Relaxed structures: NiAl(110) on TaN(10−11) (ε-TaN structure)

The metal film is strained to fit the substrate, and the learned potential PET-MAD placed it. DFT then relaxed the substrate's upper half and the film's two nearest planes, with the rest of the film rigid.

The substrate's slab alone (36 N and 36 Ta atoms), relaxed in r2SCAN+rVV10:
72
Lattice="-2.264 4.6691 0 -15.5754 -4.6691 0 0 0 27.7627" pbc="T T F"
N -15.72 -2.95 5.5
N -12.038 1.719 5.5
N -6.091 1.719 5.5
Ta -11.659 -2.812 6.058
Ta -7.976 1.857 6.058
Ta -2.03 1.857 6.058
N -15.56 0.445 6.328
N -9.614 0.445 6.328
N -3.667 0.445 6.328
Ta -14.816 -1.421 6.386
Ta -8.869 -1.421 6.386
Ta -5.187 3.248 6.386
Ta -15.36 -4.6 6.712
Ta -11.678 0.069 6.712
Ta -5.731 0.069 6.712
N -12.992 -1.648 7.314
N -7.045 -1.648 7.314
N -3.363 3.021 7.314
N -13.342 1.048 7.854
N -7.396 1.048 7.854
N -1.449 1.048 7.854
Ta -13.176 -3.505 8.383
Ta -9.494 1.164 8.383
Ta -3.547 1.164 8.383
Ta -16.145 -2.048 8.793
Ta -10.199 -2.048 8.793
N -17.042 -0.227 8.791
N -11.096 -0.227 8.791
N -5.149 -0.227 8.791
Ta -6.516 2.621 8.793
Ta -13.171 -0.623 9.193
Ta -7.224 -0.623 9.193
Ta -3.542 4.046 9.193
N -14.37 -2.333 9.752
N -8.424 -2.334 9.752
N -4.741 2.336 9.752
N -14.773 0.354 10.275
N -8.827 0.354 10.275
N -2.88 0.354 10.275
Ta -14.594 -4.198 10.835
Ta -10.912 0.472 10.835
Ta -4.966 0.472 10.835
Ta -11.634 -2.745 11.234
N -12.509 -0.912 11.237
N -6.562 -0.912 11.237
Ta -7.951 1.924 11.234
Ta -2.005 1.924 11.234
N -2.88 3.757 11.237
Ta -14.593 -1.308 11.644
Ta -8.646 -1.309 11.644
Ta -4.964 3.361 11.644
N -15.8 -3.028 12.174
N -12.117 1.641 12.174
N -6.171 1.641 12.174
N -16.164 -0.305 12.714
N -10.218 -0.305 12.714
N -4.272 -0.305 12.714
Ta -12.379 -0.274 13.316
Ta -6.433 -0.274 13.316
Ta -2.751 4.395 13.316
Ta -12.95 -3.401 13.642
Ta -9.267 1.268 13.642
Ta -3.321 1.268 13.642
N -13.953 -1.66 13.7
N -8.007 -1.66 13.7
N -4.324 3.009 13.7
Ta -16.076 -2.072 13.97
Ta -10.129 -2.072 13.97
Ta -6.447 2.597 13.97
N -13.452 1.032 14.527
N -7.506 1.032 14.527
N -1.56 1.032 14.527

The strained film alone (28 Al and 28 Ni atoms), relaxed in r2SCAN+rVV10:
56
Lattice="-2.264 4.6691 0 -15.5754 -4.6691 0 0 0 27.7627" pbc="T T F"
Al -11.603 -2.909 16.7
Al -15.122 -0.908 16.7
Al -10.348 -0.241 16.7
Al -5.575 0.426 16.7
Al -0.801 1.093 16.7
Al -9.093 2.427 16.7
Al -4.32 3.094 16.7
Ni -13.99 -3.243 16.89
Ni -9.216 -2.576 16.89
Ni -12.735 -0.575 16.89
Ni -7.961 0.092 16.89
Ni -3.188 0.759 16.89
Ni -6.707 2.76 16.89
Ni -1.933 3.427 16.89
Ni -15.749 -2.242 18.784
Al -13.363 -1.908 18.756
Ni -10.976 -1.575 18.784
Al -8.589 -1.241 18.756
Ni -6.202 -0.908 18.784
Al -3.816 -0.574 18.756
Ni -1.429 -0.241 18.784
Al -16.882 0.093 18.756
Ni -14.495 0.426 18.784
Al -12.108 0.76 18.756
Ni -9.721 1.093 18.784
Al -7.334 1.427 18.756
Ni -4.948 1.76 18.784
Al -2.561 2.094 18.756
Ni -13.99 -3.242 20.739
Al -11.604 -2.908 20.739
Ni -9.217 -2.575 20.739
Al -15.122 -0.907 20.739
Ni -12.736 -0.574 20.739
Al -10.349 -0.24 20.739
Ni -7.962 0.093 20.739
Al -5.575 0.427 20.739
Ni -3.189 0.76 20.739
Al -0.802 1.094 20.739
Al -9.094 2.428 20.739
Ni -6.707 2.761 20.739
Al -4.321 3.095 20.739
Ni -1.934 3.428 20.739
Ni -15.75 -2.241 22.759
Al -13.363 -1.908 22.759
Ni -10.976 -1.574 22.759
Al -8.589 -1.241 22.759
Ni -6.203 -0.907 22.759
Al -3.816 -0.574 22.759
Ni -1.429 -0.24 22.759
Al -16.882 0.093 22.759
Ni -14.495 0.427 22.759
Al -12.108 0.76 22.759
Ni -9.721 1.094 22.759
Al -7.335 1.427 22.759
Ni -4.948 1.761 22.759
Al -2.561 2.094 22.759
